Relaxed point defects in Ca3MgO4 (Cmmm)

Each is one defect in a periodic cell, named by the atoms that it adds and removes. Nearby atoms may have rearranged, and its site needn't be the most stable one. Unless it was free, the lattice is the bulk crystal's, which may come from another functional.

Rh in place of one Mg atom (Ca27Mg8O36Rh, charge -2, atomic moments summing to 1 μB), relaxed in HSE06:
72
Lattice="0 9.3293 -3.3015 0 0 -9.9046 -9.9036 4.6647 0" pbc="T T T"
Ca -1.649 6.998 -11.559
O -8.376 9.333 -11.562
O -4.819 9.326 -11.552
Ca -8.223 11.74 -11.576
O -1.765 9.328 -11.54
Rh -6.736 4.399 -10.032
O -3.3 2.266 -9.914
Ca -9.766 4.655 -9.863
Ca -3.398 4.657 -9.943
Mg -0.012 4.684 -9.918
O -0.022 6.899 -9.891
O -9.891 7.047 -9.902
O -3.313 7.057 -9.91
O -6.609 7.181 -9.915
Mg -3.352 9.335 -9.934
Ca -6.622 9.39 -9.919
O -6.603 11.765 -9.902
Ca -0.087 9.326 -9.838
Ca -1.646 2.331 -8.268
Ca -4.975 2.362 -8.287
O -1.561 4.655 -8.295
Ca -8.23 6.964 -8.26
Ca -4.996 6.963 -8.288
Ca -1.678 6.97 -8.256
O -4.859 9.341 -8.256
Ca -8.263 11.679 -8.251
O -8.364 9.342 -8.231
O -1.803 9.323 -8.219
O -4.943 4.66 -8.113
O -8.341 4.71 -7.907
O -3.294 2.238 -6.606
O -0.022 2.445 -6.59
Mg -6.635 4.657 -6.621
Ca -3.28 4.662 -6.617
O -0.007 6.909 -6.615
O -6.596 6.95 -6.597
O -3.296 7.074 -6.605
Mg -9.881 9.321 -6.588
Ca -6.596 9.334 -6.605
Mg -3.325 9.34 -6.623
Ca -0.029 9.328 -6.603
O -6.594 11.722 -6.623
Ca -1.649 2.338 -4.955
Ca -4.946 2.351 -4.957
O -5.028 4.665 -4.992
O -1.502 4.675 -5.001
Ca -8.252 6.974 -4.958
Ca -4.936 6.982 -4.965
Ca -1.621 7.025 -4.958
O -8.341 9.311 -4.959
O -4.832 9.323 -4.99
O -8.17 4.663 -4.903
O -1.736 9.338 -4.927
Ca -8.216 11.678 -4.932
Ca -3.202 4.671 -3.372
O -3.279 2.238 -3.319
O -0.001 2.424 -3.308
Mg -6.575 4.67 -3.29
O -6.595 6.888 -3.309
O -3.273 7.115 -3.327
Mg -9.845 9.331 -3.268
Ca -6.581 9.262 -3.301
Mg -3.273 9.319 -3.309
O -6.593 11.446 -3.301
O -9.899 11.58 -3.298
O -4.793 4.695 -1.933
O -8.272 4.656 -1.834
O -1.514 4.663 -1.659
Ca -1.643 2.328 -1.644
Ca -4.977 2.392 -1.649
Ca -4.968 6.95 -1.644
Ca -8.222 6.961 -1.624

Rh in place of one Mg atom (Ca27Mg8O36Rh, charge -3), relaxed in HSE06:
72
Lattice="0 9.3293 -3.3015 0 0 -9.9046 -9.9036 4.6647 0" pbc="T T T"
Ca -0.032 9.325 -13.069
Ca -8.235 11.709 -11.594
Ca -1.677 6.971 -11.513
O -8.38 9.323 -11.541
O -4.815 9.323 -11.541
O -1.792 9.316 -11.467
O -3.292 2.234 -9.863
O -0.026 2.413 -9.862
O -0.023 6.905 -9.878
O -3.294 7.071 -9.864
Mg -9.868 9.306 -9.918
Mg -3.343 9.308 -9.906
Ca -6.605 9.434 -9.927
O -6.608 11.824 -9.91
Ca -3.289 4.65 -9.773
O -6.608 7.303 -9.841
Ca -0.052 9.316 -9.82
Ca -4.982 2.378 -8.292
Ca -8.232 6.962 -8.293
Ca -4.987 6.962 -8.293
Ca -1.66 2.328 -8.211
O -1.53 4.661 -8.169
Ca -1.665 6.988 -8.221
O -8.402 9.33 -8.246
O -4.812 9.33 -8.245
O -1.786 9.33 -8.209
Ca -8.27 11.656 -8.245
Ca -4.945 11.658 -8.244
O -8.337 4.671 -7.997
O -4.881 4.671 -7.997
Mg -6.61 4.663 -6.793
O -6.607 11.477 -6.731
O -3.294 2.249 -6.574
O -0.029 2.408 -6.585
O -6.607 6.867 -6.617
O -0.014 6.919 -6.598
O -3.274 7.082 -6.583
Ca -6.611 9.276 -6.621
Mg -3.342 9.347 -6.577
Ca -0.086 9.336 -6.561
Mg -9.883 9.351 -6.59
Ca -3.26 4.668 -6.516
Ca -8.294 7.014 -4.981
Ca -4.911 7.014 -4.979
O -8.383 9.32 -4.979
O -4.848 9.32 -4.986
Ca -1.656 2.335 -4.926
O -8.212 4.673 -4.889
O -4.994 4.674 -4.886
O -1.511 4.675 -4.916
Ca -1.611 7.027 -4.915
O -1.844 9.338 -4.902
Ca -8.179 11.729 -4.943
Mg -6.602 4.809 -3.636
O -6.605 6.994 -3.46
O -3.286 2.252 -3.297
O -0.012 2.421 -3.294
Ca -3.21 4.665 -3.264
O -0.019 6.9 -3.255
O -3.29 7.087 -3.296
Ca -6.604 9.252 -3.303
Mg -3.342 9.332 -3.283
Mg -9.857 9.332 -3.25
O -6.607 11.389 -3.232
Ca -1.658 2.329 -1.609
Ca -5.027 2.4 -1.644
O -8.674 4.656 -1.574
O -4.54 4.661 -1.59
O -1.468 4.653 -1.599
Ca -8.2 6.909 -1.614
Ca -5.017 6.911 -1.618
Rh -6.605 4.644 -1.202

Sc in place of one Ca atom (Ca26Mg9O36Sc, charge +1), loosely relaxed in r2SCAN:
72
Lattice="0 9.3293 -3.3015 0 0 -9.9046 -9.9036 4.6647 0" pbc="T T T"
Ca -1.661 6.985 -11.557
O -8.349 9.336 -11.554
O -4.862 9.326 -11.553
O -1.749 9.317 -11.557
Ca -8.258 11.67 -11.56
O -3.285 2.249 -9.909
Mg -6.606 4.657 -9.913
Ca -3.301 4.659 -9.904
O -3.317 7.064 -9.908
Mg -9.895 9.332 -9.9
Ca -6.595 9.349 -9.913
Mg -3.3 9.326 -9.906
Ca -0.006 9.309 -9.904
O -9.893 11.567 -9.902
O -6.611 11.755 -9.913
O -6.718 6.949 -9.792
O -9.787 7.05 -9.801
Ca -4.945 2.335 -8.258
Ca -1.646 2.319 -8.258
O -5.066 4.67 -8.252
O -1.532 4.653 -8.259
O -8.178 4.798 -8.256
Sc -8.259 6.986 -8.26
Ca -4.948 7.001 -8.256
Ca -1.656 6.99 -8.256
O -8.327 9.182 -8.259
O -4.85 9.333 -8.263
O -1.735 9.328 -8.262
Ca -8.246 11.644 -8.254
O -6.721 6.942 -6.723
O -9.786 7.044 -6.716
O -3.282 2.258 -6.607
Mg -6.603 4.661 -6.607
Ca -3.297 4.664 -6.612
O -3.314 7.074 -6.602
Mg -9.9 9.332 -6.606
Ca -6.589 9.345 -6.603
Mg -3.302 9.332 -6.606
O -9.897 11.553 -6.616
O -6.599 11.732 -6.612
Ca -9.899 13.975 -6.606
Ca -4.94 2.336 -4.956
Ca -1.638 2.327 -4.959
O -8.153 4.65 -4.958
O -5.062 4.676 -4.973
O -1.539 4.652 -4.968
Ca -8.252 6.99 -4.953
Ca -4.965 7 -4.961
Ca -1.652 6.992 -4.956
O -8.349 9.321 -4.962
O -4.86 9.326 -4.959
O -1.74 9.329 -4.953
Ca -8.253 11.658 -4.957
O -3.279 2.26 -3.303
Mg -6.603 4.666 -3.308
Ca -3.302 4.66 -3.301
O -6.608 6.932 -3.305
O -0.002 6.922 -3.299
O -9.896 7.06 -3.303
O -3.322 7.062 -3.307
Mg -9.902 9.327 -3.303
Ca -6.605 9.344 -3.305
Mg -3.299 9.319 -3.299
Ca -0.009 9.315 -3.309
O -6.609 11.768 -3.296
Ca -4.946 2.335 -1.653
O -8.151 4.666 -1.65
Ca -8.251 6.997 -1.655
Ca -1.639 2.326 -1.649
O -1.537 4.647 -1.639
O -5.063 4.674 -1.638
Ca -4.964 6.997 -1.648

Sc in place of one Ca atom (Ca26Mg9O36Sc, charge -1, atomic moments summing to 1.2 μB), relaxed in r2SCAN:
72
Lattice="0 9.3293 -3.3015 0 0 -9.9046 -9.9036 4.6647 0" pbc="T T T"
Ca -1.651 6.999 -11.554
O -8.366 9.341 -11.564
O -4.848 9.325 -11.552
O -1.775 9.323 -11.558
Ca -8.255 11.676 -11.559
Ca -4.943 11.653 -11.554
Ca -4.971 6.998 -11.548
O -3.29 2.248 -9.907
Ca -9.888 4.692 -9.881
Mg -6.6 4.659 -9.905
Ca -3.302 4.66 -9.905
O -6.676 6.883 -9.863
O -9.829 7.108 -9.867
O -3.313 7.068 -9.908
Mg -9.901 9.333 -9.903
Ca -6.619 9.299 -9.882
Mg -3.3 9.327 -9.907
O -9.896 11.576 -9.903
O -6.607 11.744 -9.912
Ca -1.613 2.326 -8.256
O -8.1 4.735 -8.255
O -5.049 4.659 -8.255
O -1.551 4.665 -8.258
Sc -8.251 6.993 -8.256
Ca -4.986 6.998 -8.259
Ca -1.658 7.001 -8.261
O -8.404 9.251 -8.26
O -4.825 9.33 -8.259
O -1.752 9.329 -8.263
Ca -8.249 11.639 -8.256
Ca -4.949 11.653 -8.26
O -9.828 7.105 -6.652
O -3.287 2.257 -6.606
Ca -9.885 4.691 -6.632
Mg -6.602 4.657 -6.609
Ca -3.297 4.665 -6.609
Mg -0.001 4.665 -6.611
O -6.673 6.881 -6.647
O 0 6.905 -6.613
O -3.31 7.077 -6.607
Ca -6.617 9.297 -6.635
Mg -3.301 9.328 -6.613
O -6.599 11.731 -6.605
Ca -1.629 2.327 -4.966
O -5.061 4.662 -4.963
O -1.539 4.661 -4.959
Ca -8.255 6.989 -4.959
Ca -4.965 6.994 -4.965
Ca -1.653 7.002 -4.955
O -8.368 9.328 -4.955
O -4.844 9.324 -4.96
O -1.757 9.331 -4.951
Ca -8.253 11.659 -4.956
Ca -4.946 11.653 -4.957
O -8.138 4.645 -4.949
O -3.286 2.256 -3.308
O 0.001 2.411 -3.3
Ca -9.898 4.664 -3.304
Mg -6.606 4.658 -3.308
Ca -3.301 4.662 -3.304
O -6.601 6.914 -3.31
O -0.002 6.921 -3.305
O -3.314 7.068 -3.302
Mg -9.898 9.331 -3.302
Ca -6.606 9.325 -3.305
Mg -3.3 9.325 -3.296
O -6.601 11.748 -3.299
O -8.136 4.66 -1.655
Ca -8.249 6.999 -1.651
Ca -1.635 2.33 -1.644
O -5.061 4.665 -1.649
O -1.538 4.661 -1.646

Sc in place of one Ca atom (Ca26Mg9O36Sc, atomic moments summing to 0.6 μB), relaxed in r2SCAN:
72
Lattice="0 9.3293 -3.3015 0 0 -9.9046 -9.9036 4.6647 0" pbc="T T T"
Ca -1.658 6.991 -11.556
O -8.362 9.34 -11.557
O -4.852 9.324 -11.554
O -1.764 9.318 -11.558
Ca -8.256 11.673 -11.559
Ca -4.947 11.658 -11.559
Ca -4.964 6.997 -11.548
O -3.295 2.253 -9.908
Mg -6.603 4.659 -9.915
Ca -3.301 4.661 -9.9
O -3.308 7.063 -9.906
Mg -9.901 9.329 -9.91
Ca -6.598 9.33 -9.908
Mg -3.301 9.327 -9.906
Ca -0.004 9.326 -9.909
O -9.892 11.575 -9.904
O -6.612 11.746 -9.912
O -6.68 6.939 -9.834
O -9.822 7.058 -9.834
Ca -1.633 2.322 -8.257
O -5.07 4.664 -8.254
O -1.528 4.658 -8.259
O -8.158 4.791 -8.256
Sc -8.251 6.994 -8.257
Ca -4.966 7 -8.257
Ca -1.654 6.994 -8.256
O -8.347 9.196 -8.259
O -4.838 9.334 -8.259
O -1.747 9.329 -8.262
Ca -8.247 11.643 -8.257
O -6.681 6.932 -6.68
O -9.823 7.052 -6.681
O -3.292 2.261 -6.607
Mg -6.6 4.661 -6.602
Ca -3.298 4.664 -6.615
O -3.305 7.071 -6.605
Mg -9.9 9.331 -6.6
Ca -6.597 9.324 -6.608
Mg -3.298 9.329 -6.608
O -9.893 11.561 -6.615
O -6.601 11.723 -6.611
Ca -9.897 13.99 -6.608
Ca -4.944 2.331 -4.958
Ca -1.636 2.326 -4.964
O -8.142 4.647 -4.958
O -5.064 4.673 -4.967
O -1.536 4.653 -4.965
Ca -8.252 6.99 -4.963
Ca -4.964 6.999 -4.965
Ca -1.651 6.994 -4.957
O -8.361 9.323 -4.957
O -4.851 9.326 -4.96
O -1.75 9.327 -4.952
Ca -8.252 11.657 -4.955
Ca -4.95 11.658 -4.953
O -3.287 2.262 -3.304
Mg -6.607 4.666 -3.306
Ca -3.3 4.662 -3.303
O -6.601 6.925 -3.306
O 0.001 6.931 -3.299
O -9.902 7.066 -3.304
O -3.315 7.062 -3.306
Mg -9.899 9.324 -3.305
Ca -6.607 9.331 -3.303
Mg -3.303 9.324 -3.301
Ca -0.005 9.33 -3.303
O -6.611 11.76 -3.296
O -8.141 4.663 -1.652
Ca -1.636 2.324 -1.645
O -5.065 4.67 -1.644
O -1.535 4.651 -1.642
Ca -8.252 6.997 -1.647

Sc in place of one Ca atom (Ca26Mg9O36Sc, charge +1), relaxed in HSE06:
72
Lattice="0 9.3293 -3.3015 0 0 -9.9046 -9.9036 4.6647 0" pbc="T T T"
Ca -1.656 6.989 -11.557
O -8.351 9.335 -11.553
O -4.867 9.322 -11.552
O -1.75 9.321 -11.555
Ca -8.255 11.665 -11.56
Ca -4.948 11.659 -11.558
O -3.287 2.252 -9.908
Mg -6.604 4.647 -9.916
Ca -3.301 4.661 -9.903
O -3.317 7.064 -9.91
Mg -9.9 9.338 -9.905
Ca -6.597 9.342 -9.912
Mg -3.301 9.328 -9.907
Ca -0.003 9.315 -9.906
O -9.888 11.572 -9.902
O -6.614 11.749 -9.912
O -6.721 6.941 -9.791
O -9.785 7.053 -9.791
Ca -1.652 2.324 -8.255
O -5.064 4.666 -8.253
O -1.534 4.658 -8.259
O -8.174 4.805 -8.257
Sc -8.254 6.99 -8.258
Ca -4.948 6.999 -8.257
Ca -1.654 6.995 -8.257
O -8.33 9.18 -8.258
O -4.852 9.333 -8.262
O -1.733 9.332 -8.264
Ca -8.246 11.651 -8.255
O -6.721 6.937 -6.725
O -9.782 7.05 -6.721
O -3.284 2.261 -6.604
Mg -6.6 4.652 -6.604
Ca -3.299 4.664 -6.611
O -3.313 7.072 -6.604
Mg -9.901 9.34 -6.603
Ca -6.594 9.338 -6.603
Mg -3.299 9.332 -6.607
O -9.893 11.559 -6.617
O -6.601 11.727 -6.613
Ca -9.898 13.981 -6.607
Ca -4.944 2.335 -4.957
Ca -1.643 2.326 -4.957
O -1.538 4.648 -4.968
O -8.152 4.652 -4.96
O -5.061 4.678 -4.969
Ca -8.251 6.992 -4.952
Ca -4.956 7 -4.958
Ca -1.65 6.992 -4.956
O -8.351 9.323 -4.96
O -4.864 9.324 -4.961
O -1.737 9.33 -4.951
Ca -8.251 11.657 -4.956
O -3.284 2.262 -3.304
O 0.001 2.398 -3.305
Mg -6.607 4.659 -3.307
Ca -3.3 4.661 -3.304
O -6.602 6.927 -3.305
O -3.317 7.062 -3.306
Mg -9.901 9.33 -3.303
Ca -6.607 9.338 -3.304
Mg -3.301 9.322 -3.3
Ca -0.007 9.316 -3.306
O -9.901 11.59 -3.298
O -6.61 11.761 -3.295
Ca -4.949 2.331 -1.653
Ca -1.646 2.325 -1.652
O -8.153 4.664 -1.65
Ca -8.253 6.995 -1.658
Ca -4.958 6.997 -1.652
O -1.54 4.647 -1.64
O -5.062 4.675 -1.641

Sc in place of one Ca atom (Ca26Mg9O36Sc, atomic moments summing to 0.7 μB), relaxed in HSE06:
72
Lattice="0 9.3293 -3.3015 0 0 -9.9046 -9.9036 4.6647 0" pbc="T T T"
Ca -1.653 6.998 -11.558
O -8.343 9.337 -11.563
O -4.867 9.319 -11.55
O -1.756 9.324 -11.554
Ca -8.24 11.669 -11.557
Ca -4.943 11.653 -11.551
O -3.289 2.245 -9.907
Ca -9.886 4.691 -9.883
Mg -6.6 4.658 -9.913
Ca -3.302 4.657 -9.897
Mg 0 4.663 -9.913
O -6.672 6.877 -9.882
O -9.832 7.112 -9.883
O -3.316 7.065 -9.907
Ca -6.618 9.297 -9.885
Mg -3.3 9.327 -9.908
O -9.898 11.59 -9.916
O -6.606 11.729 -9.899
Ca -1.614 2.328 -8.257
O -8.099 4.729 -8.256
O -5.034 4.661 -8.253
O -1.565 4.664 -8.261
Sc -8.253 6.994 -8.257
Ca -4.986 6.997 -8.257
Ca -1.657 7.001 -8.265
O -8.406 9.259 -8.258
O -4.844 9.331 -8.261
O -1.734 9.335 -8.265
Ca -8.264 11.649 -8.259
Ca -4.946 11.656 -8.258
O -3.283 2.259 -6.607
Ca -9.886 4.691 -6.629
Mg -6.601 4.661 -6.601
Ca -3.298 4.666 -6.617
Mg -0.002 4.665 -6.602
O -6.673 6.876 -6.631
O -0.003 6.906 -6.607
O -9.833 7.11 -6.632
O -3.31 7.079 -6.606
Ca -6.618 9.297 -6.631
Mg -3.305 9.329 -6.613
Ca -0.001 9.317 -6.608
O -6.607 11.712 -6.616
Ca -1.638 2.336 -4.961
O -5.048 4.661 -4.961
O -1.55 4.667 -4.958
Ca -4.962 6.991 -4.961
O -4.866 9.319 -4.962
Ca -4.951 11.649 -4.962
Ca -8.252 11.659 -4.956
O -8.161 4.652 -4.95
Ca -8.253 6.993 -4.949
Ca -1.648 7.005 -4.949
O -8.344 9.33 -4.948
O -1.735 9.335 -4.949
O -3.288 2.261 -3.303
O -0.001 2.399 -3.305
Mg -6.609 4.659 -3.307
Ca -3.299 4.661 -3.304
O -6.6 6.924 -3.304
O -3.312 7.062 -3.306
Mg -9.895 9.328 -3.303
Ca -6.6 9.336 -3.303
Mg -3.294 9.325 -3.297
O -9.897 11.606 -3.295
O -6.598 11.747 -3.304
O -8.161 4.659 -1.661
O -5.048 4.657 -1.651
Ca -8.252 6.995 -1.66
Ca -1.638 2.334 -1.648
O -1.551 4.663 -1.648
Ca -4.963 6.989 -1.649

Sc in place of one Ca atom (Ca26Mg9O36Sc, charge -1, atomic moments summing to 1.1 μB), loosely relaxed in HSE06:
72
Lattice="0 9.3293 -3.3015 0 0 -9.9046 -9.9036 4.6647 0" pbc="T T T"
Ca -1.647 7.006 -11.559
O -8.36 9.343 -11.563
O -4.851 9.321 -11.552
O -1.771 9.329 -11.557
Ca -4.944 11.649 -11.55
Ca -8.244 11.672 -11.554
O -3.294 2.252 -9.907
Ca -9.88 4.698 -9.874
Mg -6.6 4.655 -9.906
Ca -3.3 4.659 -9.905
Mg -0.004 4.668 -9.907
O -6.67 6.873 -9.876
O -9.839 7.114 -9.879
O -3.313 7.065 -9.908
Ca -6.624 9.291 -9.877
Mg -3.3 9.328 -9.908
O -9.896 11.583 -9.908
O -6.605 11.732 -9.907
Ca -1.612 2.333 -8.257
O -8.085 4.719 -8.255
O -5.038 4.657 -8.257
O -1.56 4.669 -8.255
Sc -8.254 6.996 -8.259
Ca -4.992 6.992 -8.255
Ca -1.652 7.008 -8.265
O -8.421 9.274 -8.26
O -4.826 9.325 -8.258
O -1.75 9.333 -8.265
Ca -4.951 11.649 -8.258
Ca -8.257 11.653 -8.261
O -3.287 2.261 -6.605
Ca -9.878 4.694 -6.635
Mg -6.598 4.652 -6.609
Ca -3.3 4.664 -6.606
Mg -0.001 4.667 -6.609
O -6.671 6.87 -6.634
O 0 6.913 -6.609
O -9.836 7.114 -6.638
O -3.305 7.075 -6.608
Ca -6.624 9.288 -6.639
Mg -3.3 9.329 -6.611
O -6.606 11.724 -6.61
Ca -1.638 2.331 -4.96
O -8.142 4.652 -4.95
O -5.057 4.657 -4.956
O -1.543 4.663 -4.956
Ca -8.252 6.994 -4.95
Ca -4.962 6.989 -4.962
O -8.363 9.333 -4.952
O -4.848 9.317 -4.963
Ca -4.952 11.644 -4.963
Ca -8.249 11.659 -4.956
Ca -1.649 7.005 -4.946
O -1.75 9.333 -4.948
O -3.293 2.26 -3.307
O -0.007 2.41 -3.303
Ca -9.9 4.668 -3.308
Mg -6.612 4.653 -3.307
Ca -3.301 4.664 -3.307
O -6.596 6.912 -3.307
O -3.309 7.067 -3.301
Mg -9.894 9.333 -3.301
Ca -6.604 9.32 -3.305
Mg -3.297 9.327 -3.297
O -9.893 11.591 -3.302
O -6.597 11.739 -3.301
O -8.143 4.657 -1.657
O -5.055 4.657 -1.653
O -1.548 4.666 -1.654
Ca -8.255 6.998 -1.658
Ca -1.64 2.333 -1.649
Ca -4.964 6.992 -1.65

Al in place of one Mg atom (AlCa27Mg8O36, charge +1), loosely relaxed in r2SCAN:
72
Lattice="0 9.3293 -3.3015 0 0 -9.9046 -9.9036 4.6647 0" pbc="T T T"
Ca -4.949 6.991 -11.551
Ca -1.648 6.995 -11.56
O -8.318 9.328 -11.559
O -4.881 9.33 -11.559
O -1.738 9.328 -11.556
Ca -8.251 11.665 -11.563
O -3.299 2.251 -9.909
Al -6.596 4.663 -9.906
Ca -3.297 4.661 -9.91
O -6.605 6.689 -9.912
O -9.898 7.076 -9.907
O -3.298 7.073 -9.908
Mg -9.9 9.323 -9.905
Ca -6.599 9.344 -9.902
Mg -3.299 9.318 -9.906
Ca -0.002 9.328 -9.909
O -9.893 11.6 -9.916
O -6.599 11.728 -9.915
O -8.039 4.661 -8.399
O -5.16 4.661 -8.386
Ca -4.949 2.337 -8.266
Ca -1.648 2.331 -8.257
O -1.561 4.667 -8.255
Ca -8.249 6.987 -8.261
Ca -4.953 6.989 -8.266
Ca -1.643 6.997 -8.256
O -8.343 9.316 -8.268
O -4.856 9.319 -8.269
O -1.726 9.333 -8.257
Ca -8.249 11.659 -8.255
O -3.307 2.268 -6.616
Mg -6.605 4.668 -6.625
Ca -3.289 4.659 -6.601
Mg -0.004 4.664 -6.609
O -6.6 6.907 -6.613
O -9.892 7.058 -6.613
O -3.309 7.056 -6.616
Ca -6.599 9.33 -6.61
Mg -3.293 9.326 -6.609
Ca -0.003 9.328 -6.603
O -9.894 11.599 -6.6
O -6.598 11.749 -6.6
Ca -4.948 2.33 -4.955
Ca -1.65 2.336 -4.958
O -8.155 4.662 -4.955
O -5.052 4.662 -4.958
O -1.565 4.664 -4.956
Ca -8.25 6.994 -4.956
Ca -4.951 6.994 -4.957
Ca -1.652 6.996 -4.958
O -1.739 9.324 -4.96
Ca -8.251 11.667 -4.956
O -8.34 9.336 -4.948
O -4.859 9.336 -4.947
O -3.305 2.267 -3.298
Mg -6.596 4.664 -3.3
Ca -3.293 4.662 -3.311
O -6.6 6.927 -3.297
O -9.896 7.052 -3.302
O -3.308 7.057 -3.298
Mg -9.897 9.338 -3.307
Ca -6.599 9.31 -3.311
Mg -3.303 9.332 -3.308
Ca -0.007 9.329 -3.31
O -9.899 11.577 -3.306
O -6.602 11.98 -3.307
Ca -1.643 2.327 -1.654
O -1.558 4.662 -1.659
Ca -8.258 6.99 -1.653
Ca -4.949 2.338 -1.65
O -8.028 4.666 -1.507
O -5.158 4.665 -1.529

Al in place of one Mg atom (AlCa27Mg8O36, charge -1), loosely relaxed in r2SCAN:
72
Lattice="0 9.3293 -3.3015 0 0 -9.9046 -9.9036 4.6647 0" pbc="T T T"
Ca -1.644 7.005 -11.564
O -1.722 9.337 -11.599
Ca -8.199 11.636 -11.576
Ca -4.994 11.628 -11.574
O -8.366 9.271 -11.498
O -4.818 9.27 -11.482
Ca -3.344 4.669 -9.979
O -3.312 2.289 -9.892
Mg -0.007 4.673 -9.934
O -9.894 7.058 -9.883
O -3.313 7.051 -9.89
Ca -6.606 9.344 -9.879
Mg -3.306 9.333 -9.917
O -9.89 11.599 -9.923
O -6.601 11.71 -9.877
O -6.603 6.899 -9.749
Al -6.623 4.893 -9.404
O -1.798 9.33 -8.357
Ca -1.664 2.341 -8.266
O -1.591 4.668 -8.316
Ca -1.647 6.983 -8.277
Ca -8.296 7.1 -8.165
Ca -4.913 7.095 -8.169
O -8.364 9.371 -8.22
O -4.87 9.369 -8.215
Ca -8.256 11.688 -8.232
O -8.056 4.778 -8.08
O -5.155 4.766 -8.118
Ca -0.105 9.327 -6.707
Ca -0.006 0.003 -6.641
O -3.32 2.279 -6.623
O -0.03 2.412 -6.588
Ca -3.294 4.675 -6.64
O -0.011 6.896 -6.615
O -3.266 7.087 -6.587
Mg -3.345 9.383 -6.551
O -6.601 11.786 -6.582
Mg -6.605 4.694 -6.459
O -6.6 7.03 -6.539
Mg -9.895 9.39 -6.547
Ca -6.611 9.395 -6.536
Ca -1.668 2.337 -4.977
O -8.179 4.673 -5.029
O -5.022 4.673 -5.032
O -1.523 4.682 -5.027
Ca -1.612 7.022 -4.957
O -4.818 9.318 -4.956
O -1.771 9.348 -4.961
Ca -4.952 2.358 -4.931
Ca -8.274 6.984 -4.93
Ca -4.925 6.983 -4.93
O -8.381 9.323 -4.942
Ca -8.184 11.747 -4.877
Ca -3.207 4.662 -3.39
O -3.287 2.223 -3.304
O -0.031 2.463 -3.314
O -6.6 6.823 -3.269
O -3.273 7.116 -3.309
Ca -6.588 9.163 -3.28
Mg -9.85 9.311 -3.295
Mg -3.288 9.311 -3.316
O -9.885 11.617 -3.282
Mg -6.61 4.675 -3.216
O -6.587 11.249 -3.247
O -8.42 4.685 -1.987
O -4.796 4.678 -1.953
O -1.514 4.675 -1.663
Ca -1.658 2.343 -1.65
Ca -5.006 2.399 -1.583
Ca -8.266 6.913 -1.632
Ca -4.938 6.918 -1.631
Ca -9.852 4.675 -0.072

Al in place of one Mg atom (AlCa27Mg8O36, atomic moments summing to 0.5 μB), loosely relaxed in r2SCAN:
72
Lattice="0 9.3293 -3.3015 0 0 -9.9046 -9.9036 4.6647 0" pbc="T T T"
Ca -1.646 7.006 -11.562
O -1.73 9.338 -11.585
Ca -8.231 11.633 -11.558
Ca -4.971 11.633 -11.56
O -8.351 9.293 -11.505
O -4.842 9.295 -11.496
Ca -3.311 4.668 -9.964
O -3.309 2.279 -9.894
Mg -0.004 4.67 -9.924
O -9.895 7.064 -9.886
O -3.31 7.061 -9.89
Mg -3.3 9.332 -9.913
Ca -0.013 9.327 -9.93
Ca -6.603 9.355 -9.883
O -9.895 11.599 -9.915
O -6.602 11.724 -9.88
O -6.602 6.774 -9.785
Al -6.603 4.925 -9.413
Ca -1.663 2.342 -8.261
O -1.577 4.672 -8.295
Ca -1.641 6.996 -8.264
O -1.774 9.334 -8.329
O -8.041 4.726 -8.227
O -5.162 4.726 -8.234
Ca -8.302 7.082 -8.185
Ca -4.901 7.081 -8.183
O -8.345 9.354 -8.239
O -4.872 9.355 -8.231
Ca -8.258 11.681 -8.233
Ca -0.063 9.326 -6.679
O -3.314 2.275 -6.615
O -0.016 2.397 -6.593
Ca -3.286 4.665 -6.628
Mg 0 4.715 -6.557
O -0.003 6.901 -6.603
O -6.602 6.982 -6.571
O -3.28 7.07 -6.589
Ca -6.608 9.378 -6.553
Mg -3.322 9.377 -6.554
O -6.603 11.778 -6.585
Mg -6.603 4.683 -6.455
Ca -1.665 2.338 -4.965
O -8.172 4.674 -5.025
O -5.03 4.675 -5.028
O -1.535 4.679 -5.011
Ca -1.627 7.016 -4.953
O -4.832 9.332 -4.952
O -1.766 9.346 -4.961
Ca -4.947 2.354 -4.93
Ca -8.264 6.996 -4.932
Ca -4.94 6.996 -4.931
O -8.376 9.332 -4.945
Ca -8.214 11.719 -4.901
Ca -3.24 4.662 -3.373
O -3.294 2.231 -3.294
O -0.018 2.444 -3.306
O -6.603 6.855 -3.273
O -3.285 7.104 -3.305
Ca -6.595 9.223 -3.284
Mg -9.88 9.313 -3.301
Mg -3.294 9.315 -3.317
O -9.893 11.61 -3.284
Mg -6.604 4.673 -3.198
O -6.602 11.401 -3.242
O -8.36 4.688 -1.865
O -4.848 4.687 -1.86
O -1.523 4.675 -1.661
Ca -1.656 2.345 -1.649
Ca -4.992 2.387 -1.599
Ca -8.267 6.955 -1.643
Ca -4.937 6.956 -1.644
Ca -9.893 4.673 -0.057
